Relaxed structures: MgPtGa3

The amount of Li in MgPtGa3 was varied, by putting it in place of one Mg atom in cells of 45 and 25 atoms. In each cell the atoms and the lattice relaxed.

MgPtGa3 (I4mm), relaxed in HSE06:
{"group": "I4mm", "cell": {"a": 3.829, "c": 12.176}, "sites": [["Ga", "2a", 0, 0, 0.3652], ["Ga", "4b", 0, 0.5, 0.2124], ["Mg", "2a", 0, 0, 0.9995], ["Pt", "2a", 0, 0, 0.5678]]}

MgPtGa3 (I4mm), relaxed in HSEsol:
{"group": "I4mm", "cell": {"a": 3.793, "c": 12.058}, "sites": [["Ga", "2a", 0, 0, 0.3651], ["Ga", "4b", 0, 0.5, 0.213], ["Mg", "2a", 0, 0, 0.9979], ["Pt", "2a", 0, 0, 0.5683]]}

Li substituting for Mg in MgPtGa3 (I4mm), 11.1% Li, relaxed in r2SCAN:
{"group": "I4mm", "cell": {"a": 11.488, "c": 12.033}, "sites": [["Ga", "2a", 0, 0, 0.6389], ["Ga", "4b", 0, 0.5, 0.2857], ["Ga", "8c", 0.1647, 0.1647, 0.1347], ["Ga", "8d", 0, 0.1664, 0.7919], ["Ga", "8d", 0, 0.1665, 0.2866], ["Ga", "8d", 0, 0.3315, 0.6367], ["Ga", "16e", 0.1656, 0.3328, 0.2841], ["Li", "2a", 0, 0, 0.0015], ["Mg", "8c", 0.1653, 0.1653, 0.5022], ["Mg", "8d", 0, 0.3326, 0.0017], ["Pt", "2a", 0, 0, 0.4331], ["Pt", "8c", 0.1713, 0.1713, 0.9309], ["Pt", "8d", 0, 0.3337, 0.432]]}

Li substituting for Mg in MgPtGa3 (I4mm), 11.1% Li, relaxed in PBEsol:
{"group": "I4mm", "cell": {"a": 11.449, "c": 12.023}, "sites": [["Ga", "2a", 0, 0, 0.6381], ["Ga", "4b", 0, 0.5, 0.2858], ["Ga", "8c", 0.1638, 0.1638, 0.1338], ["Ga", "8d", 0, 0.1664, 0.2872], ["Ga", "8d", 0, 0.1665, 0.7916], ["Ga", "8d", 0, 0.3316, 0.636], ["Ga", "16e", 0.1656, 0.3326, 0.2839], ["Li", "2a", 0, 0, 0.0006], ["Mg", "8c", 0.1656, 0.1656, 0.5041], ["Mg", "8d", 0, 0.3327, 0.003], ["Pt", "2a", 0, 0, 0.4328], ["Pt", "8c", 0.171, 0.171, 0.9304], ["Pt", "8d", 0, 0.3337, 0.4315]]}

Li substituting for Mg in MgPtGa3 (I4mm), 11.1% Li, relaxed in HSE06:
{"group": "I4mm", "cell": {"a": 11.494, "c": 12.143}, "sites": [["Ga", "2a", 0, 0, 0.6375], ["Ga", "4b", 0, 0.5, 0.2863], ["Ga", "8c", 0.164, 0.164, 0.1335], ["Ga", "8d", 0, 0.1665, 0.7924], ["Ga", "8d", 0, 0.1665, 0.2879], ["Ga", "8d", 0, 0.3314, 0.6356], ["Ga", "16e", 0.1657, 0.3327, 0.2845], ["Li", "2a", 0, 0, 0.9998], ["Mg", "8c", 0.1656, 0.1656, 0.5025], ["Mg", "8d", 0, 0.3325, 0.0016], ["Pt", "2a", 0, 0, 0.4332], ["Pt", "8c", 0.1713, 0.1713, 0.9309], ["Pt", "8d", 0, 0.334, 0.432]]}

Li substituting for Mg in MgPtGa3 (I4mm), 11.1% Li, relaxed in HSEsol:
{"group": "I4mm", "cell": {"a": 11.38, "c": 12.03}, "sites": [["Ga", "2a", 0, 0, 0.6377], ["Ga", "4b", 0, 0.5, 0.2856], ["Ga", "8c", 0.1637, 0.1637, 0.1336], ["Ga", "8d", 0, 0.1664, 0.2875], ["Ga", "8d", 0, 0.1665, 0.7916], ["Ga", "8d", 0, 0.3315, 0.6355], ["Ga", "16e", 0.1658, 0.3326, 0.284], ["Li", "2a", 0, 0, 0.001], ["Mg", "8c", 0.1657, 0.1657, 0.5042], ["Mg", "8d", 0, 0.3324, 0.003], ["Pt", "2a", 0, 0, 0.433], ["Pt", "8c", 0.171, 0.171, 0.9305], ["Pt", "8d", 0, 0.334, 0.4314]]}

Li substituting for Mg in MgPtGa3 (I4mm), 20% Li, relaxed in r2SCAN:
{"group": "I4", "cell": {"a": 8.572, "c": 12.024}, "sites": [["Ga", "2a", 0, 0, 0.36], ["Ga", "4b", 0, 0.5, 0.22], ["Ga", "8c", 0.0978, 0.1983, 0.7166], ["Ga", "8c", 0.1007, 0.1992, 0.2057], ["Ga", "8c", 0.1039, 0.7005, 0.8657], ["Li", "2a", 0, 0, 0.9979], ["Mg", "8c", 0.107, 0.7011, 0.4977], ["Pt", "2a", 0, 0, 0.5664], ["Pt", "8c", 0.1031, 0.6864, 0.0698]]}

Li substituting for Mg in MgPtGa3 (I4mm), 20% Li, relaxed in PBEsol:
{"group": "I4", "cell": {"a": 8.537, "c": 12.027}, "sites": [["Ga", "2a", 0, 0, 0.3611], ["Ga", "4b", 0, 0.5, 0.2203], ["Ga", "8c", 0.0977, 0.1986, 0.716], ["Ga", "8c", 0.101, 0.1992, 0.206], ["Ga", "8c", 0.1037, 0.7014, 0.8665], ["Li", "2a", 0, 0, 0.9987], ["Mg", "8c", 0.1064, 0.701, 0.4962], ["Pt", "2a", 0, 0, 0.5668], ["Pt", "8c", 0.1024, 0.6869, 0.0701]]}

Li substituting for Mg in MgPtGa3 (I4mm), 20% Li, relaxed in HSE06:
{"group": "I4", "cell": {"a": 8.571, "c": 12.153}, "sites": [["Ga", "2a", 0, 0, 0.6388], ["Ga", "4b", 0, 0.5, 0.2803], ["Ga", "8c", 0.0978, 0.8015, 0.2848], ["Ga", "8c", 0.1015, 0.8007, 0.795], ["Ga", "8c", 0.1028, 0.298, 0.1328], ["Li", "2a", 0, 0, 0.0002], ["Mg", "8c", 0.107, 0.2984, 0.5022], ["Pt", "2a", 0, 0, 0.4338], ["Pt", "8c", 0.1022, 0.314, 0.9302]]}

Li substituting for Mg in MgPtGa3 (I4mm), 20% Li, relaxed in HSEsol:
{"group": "I4", "cell": {"a": 8.486, "c": 12.038}, "sites": [["Ga", "2a", 0, 0, 0.6391], ["Ga", "4b", 0, 0.5, 0.2792], ["Ga", "8c", 0.0975, 0.8015, 0.2843], ["Ga", "8c", 0.102, 0.8008, 0.7946], ["Ga", "8c", 0.1027, 0.2976, 0.1328], ["Li", "2a", 0, 0, 0.001], ["Mg", "8c", 0.1074, 0.2979, 0.5039], ["Pt", "2a", 0, 0, 0.4336], ["Pt", "8c", 0.1016, 0.3148, 0.9297]]}
